Relaxed structures: NaAlPo2

In NaAlPo2, a fraction x of the Po atoms was replaced by Te. Every composition used one cell of 8 atoms with 4 of these sites, and the atoms and the lattice relaxed.

NaAlPo2 (I4/mcm), relaxed in r2SCAN (our DFT code):
{"group": "I4/mcm", "cell": {"a": 8.508, "c": 7.041}, "sites": [["Al", "4b", 0, 0.5, 0.25], ["Na", "4a", 0, 0, 0.25], ["Po", "8h", 0.1754, 0.3246, 0.5]]}

NaAlPo2 (I4/mcm), relaxed in r2SCAN+D3(BJ)-ATM (our DFT code):
{"group": "I4/mcm", "cell": {"a": 8.412, "c": 7.003}, "sites": [["Al", "4b", 0, 0.5, 0.25], ["Na", "4a", 0, 0, 0.25], ["Po", "8h", 0.1773, 0.3227, 0.5]]}

NaAlPo2 (I4/mcm), relaxed in SCAN+rVV10 (VASP):
{"group": "I4/mcm", "cell": {"a": 8.355, "c": 6.949}, "sites": [["Al", "4b", 0, 0.5, 0.25], ["Na", "4a", 0, 0, 0.25], ["Po", "8h", 0.1794, 0.3206, 0.5]]}

NaAlPo2 (I4/mcm), relaxed in vdW-DF-C09 (SIESTA):
{"group": "I4/mcm", "cell": {"a": 8.337, "c": 7.039}, "sites": [["Al", "4b", 0, 0.5, 0.25], ["Na", "4a", 0, 0, 0.25], ["Po", "8h", 0.1824, 0.3176, 0.5]]}

Na2Al2Po3Te (Fmm2), relaxed in PBEsol (our DFT code):
{"group": "Fmm2", "cell": {"a": 6.917, "b": 11.72, "c": 11.71}, "sites": [["Al", "8d", 0.2471, 0, 0.0019], ["Na", "8b", 0.25, 0.25, 0.2497], ["Po", "4a", 0, 0, 0.8187], ["Po", "8c", 0, 0.1808, 0.5012], ["Te", "4a", 0, 0, 0.1757]]}

Na2Al2Po3Te (Fmm2), relaxed in vdW-DF-C09 (SIESTA):
{"group": "Fmm2", "cell": {"a": 6.993, "b": 11.742, "c": 11.702}, "sites": [["Al", "8d", 0.2472, 0, 0.0019], ["Na", "8b", 0.25, 0.25, 0.2498], ["Po", "4a", 0, 0, 0.8171], ["Po", "8c", 0, 0.1822, 0.501], ["Te", "4a", 0, 0, 0.1776]]}

NaAlPoTe (Ima2), relaxed in PBEsol (our DFT code):
{"group": "Ima2", "cell": {"a": 6.868, "b": 8.243, "c": 8.227}, "sites": [["Al", "4a", 0, 0, 0.7539], ["Na", "4a", 0, 0, 0.249], ["Po", "4b", 0.25, 0.6823, 0.0696], ["Te", "4b", 0.25, 0.1743, 0.9275]]}

NaAlPoTe (Ima2), relaxed in r2SCAN+D3(BJ)-ATM (our DFT code):
{"group": "Ima2", "cell": {"a": 6.909, "b": 8.301, "c": 8.318}, "sites": [["Al", "4a", 0, 0, 0.7538], ["Na", "4a", 0, 0, 0.2486], ["Po", "4b", 0.25, 0.6795, 0.0736], ["Te", "4b", 0.25, 0.1714, 0.924]]}

NaAlPoTe (Ima2), relaxed in SCAN+rVV10 (VASP):
{"group": "Ima2", "cell": {"a": 6.887, "b": 8.37, "c": 8.177}, "sites": [["Al", "4a", 0, 0, 0.7541], ["Na", "4a", 0, 0, 0.2481], ["Po", "4b", 0.25, 0.6776, 0.0697], ["Te", "4b", 0.25, 0.1704, 0.9282]]}

NaAlPoTe (Ima2), relaxed in vdW-DF-C09 (SIESTA):
{"group": "Ima2", "cell": {"a": 6.941, "b": 8.251, "c": 8.224}, "sites": [["Al", "4a", 0, 0, 0.7539], ["Na", "4a", 0, 0, 0.2491], ["Po", "4b", 0.25, 0.6834, 0.0679], ["Te", "4b", 0.25, 0.1763, 0.9291]]}

Na2Al2PoTe3 (Fmm2), relaxed in PBEsol (our DFT code):
{"group": "Fmm2", "cell": {"a": 6.825, "b": 11.556, "c": 11.578}, "sites": [["Al", "8d", 0.2475, 0, 0.998], ["Na", "8b", 0.25, 0.25, 0.2508], ["Po", "4a", 0, 0, 0.6814], ["Te", "4a", 0, 0, 0.3238], ["Te", "8c", 0, 0.1765, 0.9987]]}

Na2Al2PoTe3 (Fmm2), relaxed in vdW-DF-C09 (SIESTA):
{"group": "Fmm2", "cell": {"a": 6.894, "b": 11.554, "c": 11.602}, "sites": [["Al", "8d", 0.2476, 0, 0.9982], ["Na", "8b", 0.25, 0.25, 0.2503], ["Po", "4a", 0, 0, 0.6828], ["Te", "4a", 0, 0, 0.3224], ["Te", "8c", 0, 0.1782, 0.999]]}

NaAlTe2 (I4/mcm), relaxed in r2SCAN (our DFT code):
{"group": "I4/mcm", "cell": {"a": 8.285, "c": 6.858}, "sites": [["Al", "4b", 0, 0.5, 0.25], ["Na", "4a", 0, 0, 0.25], ["Te", "8h", 0.1717, 0.3283, 0.5]]}

NaAlTe2 (I4/mcm), relaxed in SCAN+rVV10 (VASP):
{"group": "I4/mcm", "cell": {"a": 8.194, "c": 6.821}, "sites": [["Al", "4b", 0, 0.5, 0.25], ["Na", "4a", 0, 0, 0.25], ["Te", "8h", 0.174, 0.326, 0.5]]}

NaAlTe2 (I4/mcm), relaxed in vdW-DF-C09 (SIESTA):
{"group": "I4/mcm", "cell": {"a": 8.129, "c": 6.85}, "sites": [["Al", "4b", 0, 0.5, 0.25], ["Na", "4a", 0, 0, 0.25], ["Te", "8h", 0.1783, 0.3217, 0.5]]}
